Relaxed structures: Fm-3m Cu(100) on I41/a HfGeO4(001)

4 cells of Cu(100) on 1 of HfGeO4(001), with [01-1] along [100]; the film is strained by −4.0% and −4.0% in the plane and +4.8% along its normal. The learned potential PET-MAD placed the film on the substrate, for up to three pairs of terminations. DFT then relaxed up to 6 Å on each side of the interface, with the rest of the substrate held and the rest of the film rigid, and the same atoms of each slab alone.

The interface (Cu28Ge7Hf7O28), relaxed in r2SCAN+rVV10:
70
Lattice="4.8456 0 0 0 4.8456 0 0 0 44.8" pbc="T T F"
O 1.048 1.24 7.106
O 3.796 3.604 7.106
Ge 0 4.843 7.825
Hf 2.422 2.421 8.081
O 3.603 0.878 8.775
O 1.244 3.966 8.775
O 1.32 1.579 9.797
O 3.525 3.266 9.797
Ge 0 2.422 10.614
Hf 2.423 4.844 10.609
O 4.005 1.115 11.464
O 0.842 3.731 11.464
O 1.584 1.122 12.378
O 3.261 3.724 12.378
Hf 0 0 13.242
Ge 2.423 2.423 13.242
O 3.724 1.584 14.105
O 1.122 3.261 14.105
O 1.122 0.839 14.991
O 3.724 4.007 14.991
Ge 2.423 0 15.855
Hf 0 2.423 15.855
O 3.261 1.301 16.718
O 1.584 3.545 16.718
O 0.839 1.301 17.605
O 4.007 3.545 17.605
Ge 0 0 18.468
Hf 2.423 2.423 18.468
O 3.546 0.838 19.326
O 1.299 4.008 19.326
O 1.304 1.581 20.238
O 3.542 3.265 20.238
Hf 2.423 0 21.096
Ge 0 2.423 21.09
O 3.994 1.123 21.932
O 0.851 3.723 21.932
O 1.546 1.131 22.903
O 3.299 3.716 22.903
Hf 0 0.001 23.691
Ge 2.423 2.424 23.761
O 3.677 1.474 24.541
O 1.168 3.373 24.541
Cu 3.682 1.142 26.572
Cu 1.16 3.714 26.572
Cu 1.244 1.259 26.719
Cu 3.599 3.597 26.719
Cu 2.421 0.005 28.49
Cu 4.844 0.005 28.481
Cu 2.421 2.428 28.491
Cu 4.844 2.428 28.498
Cu 1.209 1.215 30.369
Cu 3.632 1.217 30.351
Cu 1.211 3.639 30.351
Cu 3.633 3.641 30.369
Cu 2.421 0.005 32.224
Cu 4.844 0.005 32.224
Cu 2.421 2.428 32.224
Cu 4.844 2.428 32.224
Cu 1.21 1.217 34.07
Cu 3.633 1.217 34.07
Cu 1.21 3.64 34.07
Cu 3.633 3.64 34.07
Cu 2.421 0.003 35.926
Cu 4.844 0.003 35.926
Cu 2.421 2.426 35.926
Cu 4.844 2.426 35.926
Cu 1.211 1.215 37.74
Cu 3.633 1.215 37.74
Cu 1.211 3.637 37.74
Cu 3.633 3.637 37.74

The strained slab of Fm-3m Cu(100) alone (Cu28), relaxed in r2SCAN+rVV10:
28
Lattice="4.8456 0 0 0 4.8456 0 0 0 25.6" pbc="T T F"
Cu 1.211 1.219 7.252
Cu 3.634 1.219 7.252
Cu 1.211 3.641 7.252
Cu 3.634 3.641 7.252
Cu 2.422 0.007 9.075
Cu 4.845 0.007 9.075
Cu 2.422 2.43 9.075
Cu 4.845 2.43 9.075
Cu 1.21 1.219 10.939
Cu 3.633 1.219 10.939
Cu 1.21 3.642 10.939
Cu 3.633 3.642 10.939
Cu 2.422 0.008 12.799
Cu 4.845 0.008 12.799
Cu 2.422 2.43 12.799
Cu 4.845 2.43 12.799
Cu 1.211 1.219 14.645
Cu 3.634 1.219 14.645
Cu 1.211 3.642 14.645
Cu 3.634 3.642 14.645
Cu 2.421 0.005 16.501
Cu 4.844 0.005 16.501
Cu 2.421 2.428 16.501
Cu 4.844 2.428 16.501
Cu 1.211 1.217 18.314
Cu 3.634 1.217 18.314
Cu 1.211 3.64 18.314
Cu 3.634 3.64 18.314
